Relaxed surfaces of NaMo2O4 (P-1)

Miller indices refer to the conventional cell with roughly a = 5.8 Å, b = 5.8 Å, c = 6.0 Å, alpha = 103.9°, beta = 103.9°, gamma = 60.0°. A slab's termination, or an adsorbate's site, needn't be the most stable one. Unless it was free, the lattice is the bulk crystal's, which may come from another functional.

A (001) slab (12 Mo, 6 Na and 24 O atoms), relaxed in r2SCAN:
42
Lattice="5.6913 0 0 -2.8783 4.9787 0 0 0 33.2787" pbc="T T F"
Na 2.581 2.178 7.758
O 2.264 0.39 9.129
O 0.876 2.793 9.132
O 5.063 0.301 9.398
O 3.656 2.826 9.546
Mo 0.561 4.328 10.413
Mo 2.063 1.877 10.55
Mo -0.434 1.99 10.571
Mo -1.953 4.636 10.563
O 3.648 1.068 11.529
O 2.155 3.66 11.604
O -0.717 3.595 11.863
O 0.793 1.136 11.993
Na 0.818 2.894 13.528
Na -2.151 4.453 13.626
O -0.638 3.672 15.208
O 0.856 1.196 15.261
O 2.189 3.678 15.518
O 3.694 1.15 15.667
Mo 2.092 0.209 16.599
Mo 0.57 2.75 16.581
Mo 5.294 0.385 16.698
Mo 3.772 2.926 16.679
O 2.171 1.985 17.612
O 0.797 4.436 17.761
O -0.682 1.938 18.018
O -2.067 4.441 18.071
Na -0.555 3.661 19.653
Na 5.046 0.24 19.751
O -0.62 1.998 21.286
O -1.988 4.518 21.415
O 2.217 2.066 21.75
O 0.831 4.453 21.675
Mo 0.607 1.144 22.708
Mo 3.802 1.258 22.729
Mo -0.752 3.477 22.715
Mo 2.425 3.785 22.865
O 2.209 0.308 23.733
O 0.801 2.834 23.881
O 4.989 0.342 24.147
O 3.6 2.745 24.15
Na 3.284 0.957 25.52

A (001) slab (36 Mo, 18 Na and 72 O atoms), relaxed in r2SCAN:
126
Lattice="5.7185 0 0 -2.6806 14.8653 0 0 0 33.2787" pbc="T T F"
Na -0.163 3.999 7.264
Na 2.756 8.955 7.263
Na -0.044 13.91 7.263
O 2.335 0.833 8.636
O 3.846 3.395 8.635
O -0.464 5.788 8.636
O 1.046 8.35 8.635
O 2.454 10.743 8.636
O -1.754 13.306 8.635
O 5.146 0.914 8.904
O 2.346 5.869 8.905
O -0.454 10.824 8.904
O 0.934 3.383 9.05
O 3.852 8.338 9.05
O 1.052 13.293 9.049
Mo 3.519 1.859 9.92
Mo 0.719 6.814 9.92
Mo -2.081 11.769 9.919
Mo 0.994 1.578 10.076
Mo 2.55 4.2 10.069
Mo -0.677 4.304 10.054
Mo 3.913 6.533 10.076
Mo -0.25 9.155 10.069
Mo 2.242 9.259 10.054
Mo 1.113 11.488 10.076
Mo 2.669 14.11 10.069
Mo -0.558 14.214 10.054
O 5.118 2.526 11.034
O 2.318 7.481 11.034
O -0.482 12.436 11.034
O 3.721 0.144 11.11
O 0.922 5.099 11.11
O 3.841 10.054 11.11
O 2.252 2.612 11.37
O -0.548 7.567 11.37
O 2.371 12.522 11.37
O 0.852 0.089 11.497
O 3.771 5.044 11.497
O 0.971 9.999 11.497
Na 2.401 0.936 13.032
Na -0.398 5.892 13.032
Na 2.52 10.847 13.032
Na 2.284 4.282 13.129
Na -0.516 9.237 13.129
Na 2.402 14.192 13.129
O 2.374 2.593 14.733
O -0.425 7.548 14.733
O 2.493 12.503 14.732
O 0.918 0.084 14.751
O 3.837 5.038 14.751
O 1.037 9.994 14.751
O 3.732 0.135 15.001
O 0.932 5.09 15.001
O 3.851 10.046 15.001
O 5.217 2.56 15.183
O 2.417 7.515 15.183
O -0.382 12.47 15.183
Mo 2.113 1.081 16.077
Mo 3.612 3.498 16.111
Mo -0.687 6.036 16.077
Mo 0.812 8.454 16.111
Mo 2.232 10.991 16.077
Mo -1.988 13.408 16.111
Mo 5.304 0.778 16.194
Mo 1.089 3.374 16.194
Mo 2.504 5.733 16.194
Mo 4.008 8.329 16.194
Mo -0.295 10.688 16.194
Mo 1.208 13.284 16.194
O -0.523 4.293 17.136
O 2.396 9.249 17.136
O -0.404 14.203 17.135
O 3.709 1.731 17.236
O 0.909 6.686 17.235
O -1.89 11.641 17.236
O 0.815 1.794 17.514
O 3.734 6.749 17.514
O 0.934 11.704 17.514
O 2.345 4.229 17.589
O -0.454 9.184 17.589
O 2.464 14.14 17.589
Na 2.388 2.518 19.151
Na -0.411 7.473 19.151
Na 2.507 12.428 19.151
Na 5.102 0.919 19.256
Na 2.303 5.874 19.256
Na -0.497 10.829 19.256
O 0.92 1.761 20.791
O 3.839 6.716 20.791
O 1.04 11.671 20.791
O 2.439 4.192 20.918
O -0.361 9.148 20.918
O 2.558 14.103 20.917
O 3.77 1.706 21.177
O 0.971 6.661 21.177
O -1.829 11.616 21.177
O -0.427 4.279 21.253
O 2.492 9.234 21.253
O -0.308 14.189 21.253
Mo 0.778 0.271 22.211
Mo -0.35 2.502 22.234
Mo 2.142 2.605 22.219
Mo 3.697 5.226 22.212
Mo 2.569 7.457 22.234
Mo -0.658 7.561 22.219
Mo 0.897 10.182 22.212
Mo -0.231 12.412 22.234
Mo 2.261 12.516 22.218
Mo 1.172 4.946 22.368
Mo -1.627 9.901 22.368
Mo 1.291 14.856 22.368
O 3.758 3.422 23.239
O 0.959 8.377 23.238
O -1.841 13.332 23.238
O 2.345 0.935 23.383
O -0.454 5.89 23.383
O 2.464 10.845 23.383
O 5.155 1.017 23.651
O 0.846 3.41 23.653
O 2.356 5.972 23.651
O 3.765 8.365 23.653
O -0.444 10.927 23.651
O 0.965 13.32 23.653
Na 4.854 2.804 25.024
Na 2.055 7.76 25.024
Na -0.745 12.715 25.024
